Relaxed structures: Ibam SiSe2(100) on P42/mnm FeF2(101)

1 cell of SiSe2(100) on 2 of FeF2(101), with [001] along [10-1]; the film is strained by −2.7% and −4.2% in the plane and +3.8% along its normal. The learned potential PET-MAD placed the film on the substrate, for up to three pairs of terminations. DFT then relaxed up to 6 Å on each side of the interface, with the rest of the substrate held and the rest of the film rigid, and the same atoms of each slab alone.

The interface (72 F, 36 Fe, 24 Se and 12 Si atoms), relaxed in r2SCAN+rVV10:
144
Lattice="0 5.6939 0 -9.2365 0 0 0 0 57.6" pbc="T T F"
F -7.873 2.624 7.173
F -3.255 2.624 7.173
F -8.298 5.47 7.174
F -3.68 5.47 7.174
Fe -7.082 1.055 7.968
Fe -2.464 1.055 7.968
Fe -9.089 3.9 7.97
Fe -4.471 3.9 7.97
F -5.548 2.197 8.654
F -0.93 2.197 8.654
F -5.999 5.049 8.655
F -1.381 5.049 8.655
F -7.843 0.871 9.812
F -3.225 0.871 9.812
F -8.321 3.713 9.811
F -3.703 3.713 9.811
Fe -4.66 2.07 10.515
Fe -0.042 2.07 10.515
Fe -6.889 4.917 10.513
Fe -2.271 4.917 10.513
F -5.528 0.433 11.322
F -0.91 0.433 11.322
F -6.02 3.282 11.321
F -1.402 3.282 11.321
F -8.319 2.019 12.329
F -3.7 2.019 12.329
F -7.845 4.866 12.329
F -3.227 4.866 12.329
Fe -4.618 0.301 13.143
Fe 0 0.301 13.143
Fe -6.927 3.148 13.143
Fe -2.309 3.148 13.143
F -6.01 1.429 13.957
F -1.391 1.429 13.957
F -5.536 4.276 13.957
F -0.918 4.276 13.957
F -8.319 0.071 15.031
F -3.7 0.071 15.031
F -7.845 2.918 15.031
F -3.227 2.918 15.031
Fe -6.927 1.2 15.845
Fe -2.309 1.2 15.845
Fe -4.618 4.047 15.845
Fe 0 4.047 15.845
F -5.536 2.328 16.658
F -0.918 2.328 16.658
F -6.01 5.175 16.658
F -1.391 5.175 16.658
F -7.845 0.97 17.732
F -3.227 0.97 17.732
F -8.319 3.817 17.732
F -3.7 3.817 17.732
Fe -4.618 2.099 18.546
Fe 0 2.099 18.546
Fe -6.927 4.946 18.546
Fe -2.309 4.946 18.546
F -5.536 0.38 19.36
F -0.918 0.38 19.36
F -6.01 3.227 19.36
F -1.391 3.227 19.36
F -8.319 1.869 20.433
F -3.7 1.869 20.433
F -7.845 4.716 20.433
F -3.227 4.716 20.433
Fe -4.618 0.15 21.247
Fe 0 0.15 21.247
Fe -6.927 2.997 21.247
Fe -2.309 2.997 21.247
F -6.01 1.279 22.061
F -1.391 1.279 22.061
F -5.536 4.126 22.061
F -0.918 4.126 22.061
F -7.845 2.768 23.135
F -3.227 2.768 23.135
F -8.319 5.615 23.135
F -3.7 5.615 23.135
Fe -6.927 1.049 23.949
Fe -2.309 1.049 23.949
Fe -4.618 3.896 23.949
Fe 0 3.896 23.949
F -5.536 2.178 24.762
F -0.918 2.178 24.762
F -6.01 5.025 24.762
F -1.391 5.025 24.762
F -7.837 0.934 25.844
F -3.218 0.967 25.838
F -8.325 3.781 25.844
F -3.708 3.814 25.838
Fe -4.617 2.119 26.635
Fe -2.308 4.966 26.635
Fe -9.203 2.079 26.673
Fe -6.959 4.926 26.673
F -5.524 0.389 27.362
F -0.861 0.363 27.43
F -6.065 3.209 27.429
F -1.401 3.236 27.362
F -3.732 1.992 28.524
F -3.191 4.839 28.525
F -8.326 1.976 28.635
F -7.834 4.823 28.635
Fe -4.683 0.217 29.244
Fe -2.239 3.063 29.245
Fe -0.082 0.212 29.388
Fe -6.841 3.058 29.387
F -5.387 4.204 29.947
F -1.536 1.356 29.951
F -5.962 1.347 30.084
F -0.96 4.194 30.085
Se -0.081 0.444 32.199
Se -6.827 3.291 32.199
Si -8.075 1.875 33.46
Si -8.07 4.722 33.46
Se -6.846 0.453 34.738
Se -0.062 3.301 34.738
Se -2.265 0.489 35.268
Se -4.642 3.327 35.271
Si -3.451 1.909 36.592
Si -3.453 4.756 36.577
Se -4.623 0.477 37.907
Se -2.276 3.343 37.903
Se -0.015 0.479 38.382
Se -6.893 3.343 38.377
Si -8.07 1.911 39.69
Si -8.071 4.756 39.708
Se -6.894 0.496 41.02
Se -0.005 3.324 41.025
Se -2.275 0.496 41.494
Se -4.633 3.326 41.499
Si -3.453 1.91 42.826
Si -3.452 4.758 42.807
Se -4.623 0.477 44.142
Se -2.276 3.343 44.138
Se -0.015 0.479 44.616
Se -6.893 3.343 44.612
Si -8.072 1.913 45.918
Si -8.07 4.757 45.933
Se -6.876 0.494 47.229
Se -0.026 3.331 47.232
Se -2.249 0.491 47.864
Se -4.688 3.338 47.88
Si -3.461 1.913 49.153
Si -3.461 4.762 49.152
Se -4.681 0.491 50.433
Se -2.226 3.339 50.417

The strained slab of Ibam SiSe2(100) alone (24 Se and 12 Si atoms), relaxed in r2SCAN+rVV10:
36
Lattice="0 5.6939 0 -9.2365 0 0 0 0 32" pbc="T T F"
Se -0.054 0.494 6.838
Se -6.848 3.341 6.843
Si -8.072 1.917 8.118
Si -8.072 4.764 8.118
Se -6.854 0.493 9.406
Se -0.059 3.341 9.4
Se -2.259 0.494 10.011
Se -4.646 3.332 10.015
Si -3.451 1.913 11.33
Si -3.45 4.76 11.315
Se -4.621 0.479 12.645
Se -2.274 3.345 12.64
Se -0.013 0.481 13.119
Se -6.891 3.345 13.115
Si -8.068 1.913 14.428
Si -8.069 4.759 14.446
Se -6.892 0.498 15.758
Se -0.003 3.326 15.763
Se -2.273 0.498 16.232
Se -4.631 3.328 16.237
Si -3.45 4.76 17.545
Si -3.45 1.912 17.564
Se -4.621 0.479 18.88
Se -2.274 3.345 18.875
Se -6.891 3.345 19.35
Se -0.013 0.481 19.354
Si -8.07 1.915 20.656
Si -8.068 4.76 20.671
Se -6.874 0.497 21.967
Se -0.024 3.333 21.97
Se -2.247 0.493 22.602
Se -4.686 3.34 22.617
Si -3.458 1.915 23.891
Si -3.459 4.764 23.89
Se -4.678 0.494 25.171
Se -2.224 3.341 25.155
